Relaxed structures from a DFT study of SiH3SiH2SiH2 adsorbed on Si-terminated tetragonal MoSi2(112)

They can include metastable forms and reference structures, such as a clean host or a free molecule. Learned potentials proposed many of the starting structures, and made any amorphous part.

A slab (H7Mo24Si63), relaxed in rev-vdW-DF2 with the first 48 atoms held:
94
Lattice="12.8556 0 0 -3.222 9.6417 0 0 0 27.5" pbc="T T F"
Si 3.178 3.18 6
Si 9.606 3.18 6
Si -0.039 6.394 6
Si 6.389 6.394 6
Si 3.172 9.608 6
Si 9.6 9.608 6
Si 5.609 2.397 6.673
Si 12.036 2.397 6.673
Si 2.392 5.611 6.673
Si 8.82 5.611 6.673
Si -0.825 8.825 6.673
Si 5.603 8.825 6.673
Mo 1.581 1.583 7.321
Mo 8.009 1.583 7.321
Mo 4.793 4.797 7.321
Mo 11.22 4.797 7.321
Mo 1.576 8.011 7.321
Mo 8.004 8.011 7.321
Si 3.982 0.769 7.968
Si 10.41 0.769 7.968
Si 0.765 3.983 7.968
Si 7.193 3.983 7.968
Si 3.977 7.197 7.968
Si 10.404 7.197 7.968
Si 3.196 3.199 8.641
Si 9.624 3.199 8.641
Si -0.02 6.413 8.641
Si 6.407 6.413 8.641
Si 3.191 9.627 8.641
Si 9.619 9.627 8.641
Mo 5.597 2.385 9.289
Mo 12.024 2.385 9.289
Mo 2.38 5.599 9.289
Mo 8.808 5.599 9.289
Mo -0.836 8.813 9.289
Mo 5.591 8.813 9.289
Si 1.57 1.571 9.937
Si 7.997 1.571 9.937
Si 4.781 4.785 9.937
Si 11.209 4.785 9.937
Si 1.564 7.999 9.937
Si 7.992 7.999 9.937
Si 4 0.787 10.609
Si 10.428 0.787 10.609
Si 0.784 4.001 10.609
Si 7.212 4.001 10.609
Si 3.995 7.215 10.609
Si 10.423 7.215 10.609
Mo 3.185 3.197 11.263
Mo 9.617 3.189 11.261
Mo -0.028 6.405 11.259
Mo 6.399 6.403 11.264
Mo 3.196 9.614 11.263
Mo 9.613 9.617 11.267
Si 5.608 2.406 11.829
Si 12.037 2.402 11.844
Si 2.387 5.62 11.848
Si 8.818 5.619 11.849
Si 5.601 8.829 11.849
Si -0.821 8.826 11.866
Si 1.6 1.563 12.74
Si 8.027 1.569 12.721
Si 4.8 4.783 12.724
Si 11.23 4.782 12.725
Si 1.571 8.008 12.747
Si 8.017 7.998 12.729
Mo 4.022 0.796 13.134
Mo 10.454 0.805 13.169
Mo 0.806 4.026 13.171
Mo 7.235 4.021 13.17
Mo -2.415 7.228 13.167
Mo 4.013 7.23 13.173
Si -0.019 6.375 13.847
Si 3.219 3.123 13.868
Si 9.645 3.145 13.859
Si 6.428 6.355 13.864
Si -3.191 9.563 13.867
Si 3.196 9.563 13.87
Si -0.601 2.296 14.308
Si 5.806 2.285 14.276
Si 2.606 5.497 14.318
Si 9.047 5.512 14.319
Si 5.825 8.719 14.318
Si -0.585 8.705 14.464
H 1.53 2.106 16.377
H 5.445 2.1 16.663
Si -0.474 8.841 16.81
H 0.913 8.439 17.223
Si 2.392 1.447 17.413
H 4.258 4.086 17.353
H -1.448 7.933 17.498
Si 4.415 2.626 17.635
H 1.669 1.551 18.723
H 4.978 2.448 19.008

A slab (H7Mo24Si63), relaxed in rev-vdW-DF2 with the first 48 atoms held:
94
Lattice="12.8556 0 0 -3.222 9.6417 0 0 0 27.5" pbc="T T F"
Si 3.178 3.18 6
Si 9.606 3.18 6
Si -0.039 6.394 6
Si 6.389 6.394 6
Si 3.172 9.608 6
Si 9.6 9.608 6
Si 5.609 2.397 6.673
Si 12.036 2.397 6.673
Si 2.392 5.611 6.673
Si 8.82 5.611 6.673
Si -0.825 8.825 6.673
Si 5.603 8.825 6.673
Mo 1.581 1.583 7.321
Mo 8.009 1.583 7.321
Mo 4.793 4.797 7.321
Mo 11.22 4.797 7.321
Mo 1.576 8.011 7.321
Mo 8.004 8.011 7.321
Si 3.982 0.769 7.968
Si 10.41 0.769 7.968
Si 0.765 3.983 7.968
Si 7.193 3.983 7.968
Si 3.977 7.197 7.968
Si 10.404 7.197 7.968
Si 3.196 3.199 8.641
Si 9.624 3.199 8.641
Si -0.02 6.413 8.641
Si 6.407 6.413 8.641
Si 3.191 9.627 8.641
Si 9.619 9.627 8.641
Mo 5.597 2.385 9.289
Mo 12.024 2.385 9.289
Mo 2.38 5.599 9.289
Mo 8.808 5.599 9.289
Mo -0.836 8.813 9.289
Mo 5.591 8.813 9.289
Si 1.57 1.571 9.937
Si 7.997 1.571 9.937
Si 4.781 4.785 9.937
Si 11.209 4.785 9.937
Si 1.564 7.999 9.937
Si 7.992 7.999 9.937
Si 4 0.787 10.609
Si 10.428 0.787 10.609
Si 0.784 4.001 10.609
Si 7.212 4.001 10.609
Si 3.995 7.215 10.609
Si 10.423 7.215 10.609
Mo 3.187 3.19 11.263
Mo 9.618 3.191 11.262
Mo -0.019 6.401 11.256
Mo 6.402 6.404 11.264
Mo 3.186 9.618 11.263
Mo 9.608 9.623 11.259
Si 5.603 2.405 11.841
Si 12.032 2.406 11.848
Si 2.388 5.619 11.848
Si -0.82 8.829 11.845
Si 5.606 8.83 11.849
Si 8.826 5.612 11.866
Si 1.587 1.568 12.723
Si 8.022 1.569 12.726
Si 4.802 4.784 12.734
Si 1.584 7.998 12.732
Si 8.023 7.993 12.738
Si 11.218 4.8 12.753
Mo -2.41 7.228 13.144
Mo 4.022 0.806 13.172
Mo 10.45 0.81 13.177
Mo 0.802 4.018 13.17
Mo 7.228 4.016 13.157
Mo 4.022 7.234 13.167
Si 3.215 3.142 13.863
Si 9.62 3.172 13.851
Si -0.004 6.366 13.858
Si 6.45 6.351 13.861
Si 3.212 9.57 13.862
Si 9.64 9.564 13.861
Si -0.613 2.299 14.319
Si 5.841 2.295 14.3
Si 2.611 5.509 14.318
Si -0.667 8.742 14.311
Si 5.815 8.725 14.322
Si 9.02 5.516 14.464
H 5.237 5.164 16.418
H 8.193 2.47 16.769
Si 9.041 5.519 16.818
H 4.728 2.904 17.134
H 10.47 5.485 17.274
H 8.425 6.792 17.322
Si 5.526 4.13 17.461
Si 7.828 3.665 17.599
H 5.054 4.66 18.779
H 8.171 3.351 19.024

A slab (H7Mo24Si63), relaxed in rev-vdW-DF2 with the first 48 atoms held:
94
Lattice="12.8556 0 0 -3.222 9.6417 0 0 0 27.5" pbc="T T F"
Si 3.178 3.18 6
Si 9.606 3.18 6
Si -0.039 6.394 6
Si 6.389 6.394 6
Si 3.172 9.608 6
Si 9.6 9.608 6
Si 5.609 2.397 6.673
Si 12.036 2.397 6.673
Si 2.392 5.611 6.673
Si 8.82 5.611 6.673
Si -0.825 8.825 6.673
Si 5.603 8.825 6.673
Mo 1.581 1.583 7.321
Mo 8.009 1.583 7.321
Mo 4.793 4.797 7.321
Mo 11.22 4.797 7.321
Mo 1.576 8.011 7.321
Mo 8.004 8.011 7.321
Si 3.982 0.769 7.968
Si 10.41 0.769 7.968
Si 0.765 3.983 7.968
Si 7.193 3.983 7.968
Si 3.977 7.197 7.968
Si 10.404 7.197 7.968
Si 3.196 3.199 8.641
Si 9.624 3.199 8.641
Si -0.02 6.413 8.641
Si 6.407 6.413 8.641
Si 3.191 9.627 8.641
Si 9.619 9.627 8.641
Mo 5.597 2.385 9.289
Mo 12.024 2.385 9.289
Mo 2.38 5.599 9.289
Mo 8.808 5.599 9.289
Mo -0.836 8.813 9.289
Mo 5.591 8.813 9.289
Si 1.57 1.571 9.937
Si 7.997 1.571 9.937
Si 4.781 4.785 9.937
Si 11.209 4.785 9.937
Si 1.564 7.999 9.937
Si 7.992 7.999 9.937
Si 4 0.787 10.609
Si 10.428 0.787 10.609
Si 0.784 4.001 10.609
Si 7.212 4.001 10.609
Si 3.995 7.215 10.609
Si 10.423 7.215 10.609
Mo 3.19 3.191 11.264
Mo 9.625 3.187 11.256
Mo -0.025 6.404 11.263
Mo 6.397 6.409 11.259
Mo 3.185 9.619 11.262
Mo 9.609 9.617 11.263
Si 12.033 2.405 11.848
Si 2.394 5.616 11.849
Si 8.825 5.615 11.845
Si -0.83 8.833 11.841
Si 5.599 8.834 11.848
Si 5.615 2.399 11.866
Si 1.591 1.57 12.734
Si 4.812 4.779 12.738
Si 11.228 4.784 12.732
Si 1.589 7.996 12.725
Si 8.01 7.996 12.724
Si 8.007 1.586 12.754
Mo 7.234 4.014 13.144
Mo 4.017 0.802 13.157
Mo 10.446 0.804 13.17
Mo 0.811 4.02 13.167
Mo -2.411 7.234 13.172
Mo 4.017 7.237 13.177
Si 3.239 3.137 13.86
Si 9.641 3.152 13.858
Si 0 6.356 13.862
Si 6.429 6.35 13.861
Si 3.187 9.6 13.851
Si 9.638 9.57 13.863
Si -0.6 2.295 14.318
Si 2.604 5.511 14.322
Si 8.977 5.529 14.311
Si -0.592 8.722 14.3
Si 5.808 8.728 14.319
Si 5.808 2.303 14.464
H 2.026 1.952 16.412
Si 5.832 2.311 16.818
H 1.763 8.905 16.772
H -1.701 9.334 17.132
H 7.261 2.276 17.271
H 5.218 3.585 17.318
Si 2.315 0.92 17.458
Si 4.618 0.458 17.601
H 1.841 1.451 18.774
H 4.958 0.145 19.026

A slab (H7Mo24Si63), relaxed in rev-vdW-DF2 with the first 48 atoms held:
94
Lattice="12.8556 0 0 -3.222 9.6417 0 0 0 27.5" pbc="T T F"
Si 3.178 3.18 6
Si 9.606 3.18 6
Si -0.039 6.394 6
Si 6.389 6.394 6
Si 3.172 9.608 6
Si 9.6 9.608 6
Si 5.609 2.397 6.673
Si 12.036 2.397 6.673
Si 2.392 5.611 6.673
Si 8.82 5.611 6.673
Si -0.825 8.825 6.673
Si 5.603 8.825 6.673
Mo 1.581 1.583 7.321
Mo 8.009 1.583 7.321
Mo 4.793 4.797 7.321
Mo 11.22 4.797 7.321
Mo 1.576 8.011 7.321
Mo 8.004 8.011 7.321
Si 3.982 0.769 7.968
Si 10.41 0.769 7.968
Si 0.765 3.983 7.968
Si 7.193 3.983 7.968
Si 3.977 7.197 7.968
Si 10.404 7.197 7.968
Si 3.196 3.199 8.641
Si 9.624 3.199 8.641
Si -0.02 6.413 8.641
Si 6.407 6.413 8.641
Si 3.191 9.627 8.641
Si 9.619 9.627 8.641
Mo 5.597 2.385 9.289
Mo 12.024 2.385 9.289
Mo 2.38 5.599 9.289
Mo 8.808 5.599 9.289
Mo -0.836 8.813 9.289
Mo 5.591 8.813 9.289
Si 1.57 1.571 9.937
Si 7.997 1.571 9.937
Si 4.781 4.785 9.937
Si 11.209 4.785 9.937
Si 1.564 7.999 9.937
Si 7.992 7.999 9.937
Si 4 0.787 10.609
Si 10.428 0.787 10.609
Si 0.784 4.001 10.609
Si 7.212 4.001 10.609
Si 3.995 7.215 10.609
Si 10.423 7.215 10.609
Mo 3.19 3.189 11.261
Mo 9.614 3.196 11.258
Mo -0.029 6.404 11.264
Mo 6.402 6.407 11.265
Mo 3.184 9.619 11.262
Mo 9.62 9.615 11.255
Si 5.612 2.402 11.848
Si 12.041 2.401 11.846
Si 2.389 5.616 11.841
Si 8.817 5.618 11.848
Si -0.828 8.833 11.849
Si 5.607 8.829 11.867
Si 1.589 1.572 12.734
Si 8.027 1.566 12.744
Si 4.802 4.785 12.736
Si 11.225 4.783 12.725
Si 1.583 8 12.73
Si 8.004 8.015 12.75
Mo 10.451 0.8 13.143
Mo 4.027 0.806 13.168
Mo 0.805 4.02 13.172
Mo 7.234 4.024 13.175
Mo -2.415 7.232 13.17
Mo 4.008 7.229 13.154
Si 9.644 3.142 13.86
Si 3.215 3.155 13.858
Si -0.005 6.363 13.864
Si 6.404 6.396 13.855
Si 3.228 9.57 13.856
Si 9.636 9.585 13.856
Si -0.675 2.324 14.313
Si 5.794 2.32 14.324
Si 2.587 5.537 14.304
Si 9.006 5.527 14.32
Si -0.62 8.734 14.322
Si 5.774 8.749 14.463
H 5.261 5.183 16.395
H 2.552 8.106 16.78
Si 5.594 8.995 16.8
H 8.661 0.817 17.09
H 3.037 4.644 17.205
Si 4.26 5.468 17.472
H 6.859 8.526 17.457
Si 3.76 7.763 17.599
H 4.848 5.025 18.775
H 3.459 8.11 19.025

A slab (H7Mo24Si63), relaxed in rev-vdW-DF2 with the first 48 atoms held:
94
Lattice="12.8556 0 0 -3.222 9.6417 0 0 0 27.5" pbc="T T F"
Si 3.178 3.18 6
Si 9.606 3.18 6
Si -0.039 6.394 6
Si 6.389 6.394 6
Si 3.172 9.608 6
Si 9.6 9.608 6
Si 5.609 2.397 6.673
Si 12.036 2.397 6.673
Si 2.392 5.611 6.673
Si 8.82 5.611 6.673
Si -0.825 8.825 6.673
Si 5.603 8.825 6.673
Mo 1.581 1.583 7.321
Mo 8.009 1.583 7.321
Mo 4.793 4.797 7.321
Mo 11.22 4.797 7.321
Mo 1.576 8.011 7.321
Mo 8.004 8.011 7.321
Si 3.982 0.769 7.968
Si 10.41 0.769 7.968
Si 0.765 3.983 7.968
Si 7.193 3.983 7.968
Si 3.977 7.197 7.968
Si 10.404 7.197 7.968
Si 3.196 3.199 8.641
Si 9.624 3.199 8.641
Si -0.02 6.413 8.641
Si 6.407 6.413 8.641
Si 3.191 9.627 8.641
Si 9.619 9.627 8.641
Mo 5.597 2.385 9.289
Mo 12.024 2.385 9.289
Mo 2.38 5.599 9.289
Mo 8.808 5.599 9.289
Mo -0.836 8.813 9.289
Mo 5.591 8.813 9.289
Si 1.57 1.571 9.937
Si 7.997 1.571 9.937
Si 4.781 4.785 9.937
Si 11.209 4.785 9.937
Si 1.564 7.999 9.937
Si 7.992 7.999 9.937
Si 4 0.787 10.609
Si 10.428 0.787 10.609
Si 0.784 4.001 10.609
Si 7.212 4.001 10.609
Si 3.995 7.215 10.609
Si 10.423 7.215 10.609
Mo 3.19 3.191 11.262
Mo 9.614 3.19 11.263
Mo -0.026 6.404 11.264
Mo 6.409 6.401 11.256
Mo 3.18 9.623 11.259
Mo 9.614 9.618 11.263
Si 5.604 2.406 11.848
Si 12.031 2.405 11.841
Si 8.816 5.619 11.848
Si -0.822 8.83 11.849
Si 5.608 8.829 11.845
Si 2.398 5.612 11.866
Si 1.595 1.569 12.725
Si 8.015 1.568 12.723
Si 11.23 4.784 12.734
Si 1.595 7.993 12.738
Si 8.012 7.997 12.732
Si 4.79 4.799 12.754
Mo 4.017 7.228 13.144
Mo 4.022 0.81 13.176
Mo 10.45 0.806 13.172
Mo 0.8 4.016 13.157
Mo 7.229 4.018 13.17
Mo -2.406 7.234 13.167
Si 9.643 3.142 13.863
Si 3.192 3.172 13.851
Si 0.023 6.35 13.861
Si 6.424 6.366 13.858
Si 3.212 9.564 13.861
Si 9.639 9.569 13.862
Si -0.585 2.293 14.3
Si 5.813 2.3 14.319
Si 9.038 5.509 14.318
Si -0.612 8.724 14.321
Si 5.762 8.742 14.311
Si 2.592 5.516 14.465
H -1.184 5.175 16.436
H 1.777 2.471 16.776
Si 2.627 5.517 16.82
H 11.171 2.903 17.112
H 4.059 5.469 17.264
H 2.028 6.795 17.331
Si -0.894 4.126 17.464
Si 1.409 3.667 17.603
H -1.376 4.63 18.788
H 1.755 3.356 19.028
